Relaxed crystal structures

Cs2Al2O(AsO4)2 (P-1), relaxed in r2SCAN:
{"group": "P-1", "cell": {"a": 5.028, "b": 7.252, "c": 8.211, "alpha": 95.28, "beta": 107.06, "gamma": 108.25}, "sites": [["Cs", "2i", 0.2142, 0.801, 0.6537], ["Al", "2i", 0.1657, 0.2328, 0.9751], ["As", "2i", 0.375, 0.6481, 0.2253], ["O", "1a", 0, 0, 0], ["O", "2i", 0.0433, 0.6809, 0.1927], ["O", "2i", 0.2883, 0.3985, 0.1777], ["O", "2i", 0.4015, 0.2493, 0.5745], ["O", "2i", 0.5075, 0.7515, 0.0735]]}

CsLiAs2O6 (P1), relaxed in r2SCAN:
{"group": "P1", "cell": {"a": 5.746, "b": 5.866, "c": 5.186, "alpha": 104.33, "beta": 82.93, "gamma": 80.61}, "sites": [["Cs", "1a", 0.713, 0.713, 0.14], ["Li", "1a", 0.3646, 0.4965, 0.6298], ["As", "1a", 0.9412, 0.2576, 0.4629], ["As", "1a", 0.2389, 1.0841, 0.8681], ["O", "1a", 1.1208, 0.035, 0.1786], ["O", "1a", -0.023, 1.1038, 0.7139], ["O", "1a", 0.0512, 0.5023, 0.5285], ["O", "1a", 0.323, 0.3423, 0.9223], ["O", "1a", 0.663, 0.2781, 0.4141], ["O", "1a", 0.4198, 0.8265, 0.712]]}

CsNaAs2O6 (P1), relaxed in r2SCAN:
{"group": "P1", "cell": {"a": 6.556, "b": 6.36, "c": 4.902, "alpha": 104.83, "beta": 85.97, "gamma": 73.96}, "sites": [["Cs", "1a", 0.71, 0.71, 0.14], ["Na", "1a", 0.3324, 0.4263, 0.5341], ["As", "1a", 0.9177, 0.2125, 0.4535], ["As", "1a", 0.2163, 0.0336, 0.8618], ["O", "1a", 0.1233, -0.0016, 0.1912], ["O", "1a", 0.965, 0.0832, 0.7315], ["O", "1a", -0.0277, 0.456, 0.5252], ["O", "1a", 0.2951, 0.2615, 0.9144], ["O", "1a", 0.6811, 0.2065, 0.3749], ["O", "1a", 0.3796, 0.7802, 0.6857]]}

CsAsO3 (C2221), relaxed in r2SCAN:
{"group": "C222_1", "cell": {"a": 11.769, "b": 8.077, "c": 4.4}, "sites": [["Cs", "4a", 0.6913, 0, 0], ["As", "4b", 0, 0.138, 0.25], ["O", "4a", 0.0714, 0, 0], ["O", "8c", 0.1021, 0.2377, 0.4258]]}

CsKAs2O6 (C2), relaxed in r2SCAN:
{"group": "C2", "cell": {"a": 7.786, "b": 11.429, "c": 4.462, "beta": 84.26}, "sites": [["Cs", "2b", 0, 0.317, 0.5], ["K", "2a", 0, 0.7115, 0], ["As", "4c", 0.1433, -0.0009, 0.2202], ["O", "2a", 0, 0.0736, 0], ["O", "2b", 0, 0.9302, 0.5], ["O", "4c", 0.2564, 0.1023, 0.3629], ["O", "4c", 0.2363, 0.8877, 0.0371]]}

CsKAs2O6 (P21), relaxed in r2SCAN:
{"group": "P2_1", "cell": {"a": 4.533, "b": 11.375, "c": 7.629, "beta": 97.17}, "sites": [["Cs", "2a", 0.0458, 0, 0.2156], ["K", "2a", 0.3309, 0.3921, 0.2934], ["As", "2a", 0.237, 0.6912, 0.428], ["As", "2a", 0.3359, 0.1765, 0.8622], ["O", "2a", 0.0472, 0.1172, 0.708], ["O", "2a", 0.114, 0.8035, 0.5328], ["O", "2a", 0.2, 0.2724, 0.9902], ["O", "2a", 0.4203, 0.5833, 0.5345], ["O", "2a", 0.5149, 0.0588, 0.9401], ["O", "2a", 0.4532, 0.7584, 0.2766]]}

CsNaAs2O6 (C2), relaxed in r2SCAN:
{"group": "C2", "cell": {"a": 7.391, "b": 10.95, "c": 4.695, "beta": 99.44}, "sites": [["Cs", "2a", 0, 0, 0], ["Na", "2b", 0, 0.6007, 0.5], ["As", "4c", 0.1478, 0.3226, 0.3026], ["O", "2a", 0, 0.381, 0], ["O", "2b", 0, 0.2422, 0.5], ["O", "4c", 0.2134, 0.7198, 0.7946], ["O", "4c", 0.2235, 0.4482, 0.4719]]}

CsBeAsO4 (F-43m), relaxed in r2SCAN:
{"group": "F-43m", "cell": {"a": 7.647}, "sites": [["Cs", "4b", 0.5, 0.5, 0.5], ["Be", "4c", 0.25, 0.25, 0.25], ["As", "4a", 0, 0, 0], ["O", "16e", 0.1264, 0.1264, 0.1264]]}
